Relaxed surfaces of BaSiS3 (Pnma)

Miller indices refer to the conventional cell with roughly a = 5.8 Å, b = 13.7 Å, c = 6.3 Å. A slab's termination, or an adsorbate's site, needn't be the most stable one. Unless it was free, the lattice is the bulk crystal's, which may come from another functional.

A (001) slab (8 Ba, 24 S and 8 Si atoms), relaxed in r2SCAN:
40
Lattice="5.8448 0 0 0 13.5728 0 0 0 26.3916" pbc="T T F"
S 3.052 10.18 7.662
S 0.082 1.523 8.379
S 0.082 5.264 8.379
Si 4.919 10.18 8.422
Ba 2.927 6.893 8.559
Ba 2.927 13.466 8.559
S 5.791 8.365 8.748
S 5.791 11.995 8.748
S 2.837 3.393 8.912
Si 0.619 3.393 9.129
Si 3.563 3.393 10.96
S 5.752 3.393 11.203
S 2.899 8.31 11.508
S 2.899 12.05 11.508
Ba 0.022 0.047 11.638
Ba 0.022 6.739 11.638
S 2.981 1.526 11.714
S 2.981 5.261 11.714
S 0.13 10.18 12.09
Si 2.33 10.18 12.253
Si 5.253 10.18 14.138
S 3.053 10.18 14.302
S 0.058 1.526 14.678
S 0.058 5.261 14.678
Ba 2.945 0.047 14.753
Ba 2.945 6.739 14.753
S 5.822 8.31 14.884
S 5.822 12.05 14.884
S 2.83 3.393 15.188
Si 0.64 3.393 15.431
Si 3.542 3.393 17.262
S 5.759 3.393 17.48
S 2.869 8.365 17.644
S 2.869 11.995 17.644
Ba 0.005 6.893 17.832
Ba 0.005 13.466 17.832
S 3.004 1.523 18.012
S 3.004 5.264 18.012
Si 1.997 10.18 17.969
S 0.13 10.18 18.73

A (001) slab (8 Ba, 24 S and 8 Si atoms), relaxed in r2SCAN with the first 10 atoms held:
40
Lattice="5.8448 0 0 0 13.5728 0 0 0 28.4773" pbc="T T F"
Si 3.533 3.393 13.611
S 5.735 3.393 13.81
S 2.88 8.31 14.123
S 2.88 12.049 14.123
Ba 0 0 14.239
Ba 0 6.786 14.239
S 2.965 1.524 14.354
S 2.965 5.263 14.354
S 0.11 10.18 14.667
Si 2.312 10.18 14.867
S 3.042 8.661 7.819
S 2.823 12.386 8.061
Ba 5.772 13.311 8.302
S 0.153 10.266 8.553
Si 2.372 10.351 8.705
Si 5.26 10.3 10.596
S 0.018 1.753 10.763
Ba 2.925 7.137 10.758
S 3.058 10.374 10.782
S 0.093 5.433 11.041
S 5.79 12.238 11.268
Ba 2.876 0.067 11.37
S 5.825 8.535 11.485
S 2.799 3.408 11.552
Si 0.593 3.548 11.732
Si 5.252 10.334 16.745
S 3.046 10.195 16.925
S 0.02 1.749 16.993
Ba 2.969 6.853 17.108
S 0.055 5.452 17.209
S 5.752 12.22 17.436
Ba 2.92 0.351 17.72
S 2.787 3.587 17.696
S 5.827 8.539 17.714
Si 0.585 3.513 17.882
Si 3.473 3.565 19.773
S 5.691 3.479 19.924
Ba 0.073 6.525 20.175
S 3.022 5.599 20.416
S 2.803 1.875 20.658

A (011) slab (16 Ba, 48 S and 16 Si atoms), relaxed in r2SCAN with the first 28 atoms held:
80
Lattice="11.6897 0 0 0 14.9316 0 0 0 27.1143" pbc="T T F"
Si 3.533 5.417 11.572
Si 9.378 5.417 11.572
Si 5.234 12.882 11.572
Si 11.079 12.882 11.572
S 5.735 5.5 11.753
S 11.58 5.5 11.753
S 3.032 12.966 11.753
S 8.877 12.966 11.753
S 2.965 4.027 13.027
S 8.81 4.027 13.027
S 5.802 11.493 13.027
S 11.647 11.493 13.027
Ba 0 2.594 13.557
Ba 5.845 2.594 13.557
Ba 2.922 10.06 13.557
Ba 8.767 10.06 13.557
S 2.88 1.161 14.087
S 8.725 1.161 14.087
S 0.043 8.627 14.087
S 5.888 8.627 14.087
S 2.813 7.154 15.361
S 8.658 7.154 15.361
S 0.11 14.62 15.361
S 5.955 14.62 15.361
Si 0.611 7.237 15.542
Si 6.455 7.237 15.542
Si 2.312 14.703 15.542
Si 8.157 14.703 15.542
Ba 3.014 7.243 8.244
Ba 11.598 14.709 8.244
S 0.144 6.234 8.409
S 5.872 6.248 8.445
S 2.778 13.7 8.409
S 8.74 13.714 8.445
S 0.02 2.716 9.667
S 2.799 4.495 9.731
S 8.636 4.601 9.713
S 2.902 10.181 9.667
S 0.124 11.961 9.731
S 5.976 12.067 9.713
S 5.848 2.751 9.778
Si 0.582 4.748 9.807
Si 6.433 4.761 9.821
S 8.764 10.217 9.778
Si 2.34 12.213 9.807
Si 8.179 12.227 9.821
Ba 3.07 1.208 10.732
Ba 8.532 1.258 10.72
Ba 6.08 8.724 10.72
Ba 11.542 8.674 10.732
S 2.976 7.445 11.403
S 11.636 14.91 11.403
S 8.821 7.432 11.678
S 5.791 14.898 11.678
S 0.063 5.22 15.44
S 2.859 12.685 15.44
S 5.905 5.206 15.702
S 8.707 12.671 15.702
Ba 2.788 3.904 16.411
Ba 8.993 4.007 16.356
Ba 0.135 11.37 16.411
Ba 5.619 11.472 16.356
Si 5.247 0.418 17.318
Si 11.11 0.45 17.282
S 11.675 2.456 17.332
Si 3.502 7.916 17.282
Si 9.365 7.883 17.318
S 2.938 9.921 17.332
S 3.054 0.591 17.404
S 8.88 0.682 17.382
S 5.732 8.148 17.382
S 11.558 8.056 17.404
S 5.806 2.463 17.455
S 8.807 9.929 17.455
S 3.065 6.425 18.684
S 8.793 6.404 18.688
S 5.819 13.87 18.688
S 11.547 13.891 18.684
Ba 5.911 5.398 18.862
Ba 8.702 12.864 18.862

A (101) slab (12 Ba, 36 S and 12 Si atoms), relaxed in r2SCAN:
60
Lattice="8.5378 0 0 0 13.5728 0 0 0 28.6769" pbc="T T F"
S 6.426 8.315 8.177
S 2.073 8.37 8.16
S 2.073 11.989 8.16
S 6.426 12.044 8.177
Si 1.424 10.18 8.758
Si 6.478 10.18 9.076
S 3.498 3.393 9.39
Ba 4.264 6.823 10.056
Ba 4.264 13.536 10.056
S 0.117 3.393 10.246
Ba 0.02 6.935 10.209
S 8.437 10.18 10.24
Ba 0.02 13.424 10.209
S 4.739 10.18 10.482
Si 2.226 3.393 11.015
S 6.389 1.515 11.929
S 6.389 5.271 11.929
Si 7.322 3.393 11.974
S 2.283 1.537 12.066
S 2.283 5.249 12.066
S 2.252 8.319 12.301
S 2.252 12.04 12.301
Si 5.71 10.18 12.413
S 6.642 8.306 12.481
S 6.642 12.053 12.481
Si 2.39 10.18 13.266
S 8.316 3.393 13.939
S 4.373 10.18 14.159
Ba 0.268 0 14.338
Ba 4.537 0 14.338
Ba 0.268 6.786 14.338
Ba 4.537 6.786 14.338
S 4.7 3.393 14.518
S 0.757 10.18 14.738
Si 6.683 3.393 15.411
S 2.431 1.52 16.195
S 2.431 5.266 16.195
Si 3.363 3.393 16.264
S 6.821 1.532 16.376
S 6.821 5.254 16.376
S 6.79 8.324 16.611
S 6.79 12.036 16.611
S 2.684 8.301 16.747
Si 1.751 10.18 16.703
S 2.684 12.058 16.747
Si 6.847 10.18 17.661
S 4.334 3.393 18.195
S 0.636 3.393 18.437
S 0.418 10.18 18.431
Ba 0.515 0.148 18.468
Ba 0.515 6.638 18.468
Ba 4.809 0.037 18.621
Ba 4.809 6.75 18.621
S 5.575 10.18 19.287
Si 2.596 3.393 19.601
Si 7.649 3.393 19.919
S 2.647 1.529 20.499
S 7 1.584 20.517
S 7 5.203 20.517
S 2.647 5.258 20.499

A (100) slab (8 Ba, 24 S and 8 Si atoms), relaxed in r2SCAN:
40
Lattice="6.2235 0 0 0 13.5728 0 0 0 25.7884" pbc="T T F"
S 6.013 1.532 8.187
S 6.013 5.254 8.187
Si 0.515 3.393 8.384
Ba 3.138 7.134 8.549
S 3.481 10.18 8.456
Ba 3.138 13.225 8.549
S 2.628 3.393 8.597
S 0.073 8.322 8.573
S 0.073 12.038 8.573
Si 5.469 10.18 9.102
Si 2.608 3.393 10.811
S 3.332 1.501 11.313
S 3.332 5.286 11.313
Ba 0.026 6.874 11.417
S 5.805 10.18 11.366
Ba 0.026 13.485 11.417
S 0.535 3.393 11.476
S 3.013 8.297 11.572
S 3.013 12.062 11.572
Si 3.782 10.18 12.073
Si 0.671 3.393 13.715
S 6.125 1.511 14.216
S 6.125 5.276 14.216
S 3.647 10.18 14.312
Ba 3.138 0.087 14.371
S 2.693 3.393 14.422
Ba 3.138 6.699 14.371
S 0.22 8.287 14.475
S 0.22 12.072 14.475
Si 5.72 10.18 14.977
Si 2.357 3.393 16.687
Ba 0.027 0.348 17.239
S 3.185 1.535 17.216
S 3.185 5.251 17.216
Ba 0.027 6.438 17.239
S 5.74 10.18 17.191
S 0.37 3.393 17.332
Si 3.626 10.18 17.404
S 2.901 8.319 17.602
S 2.901 12.04 17.602
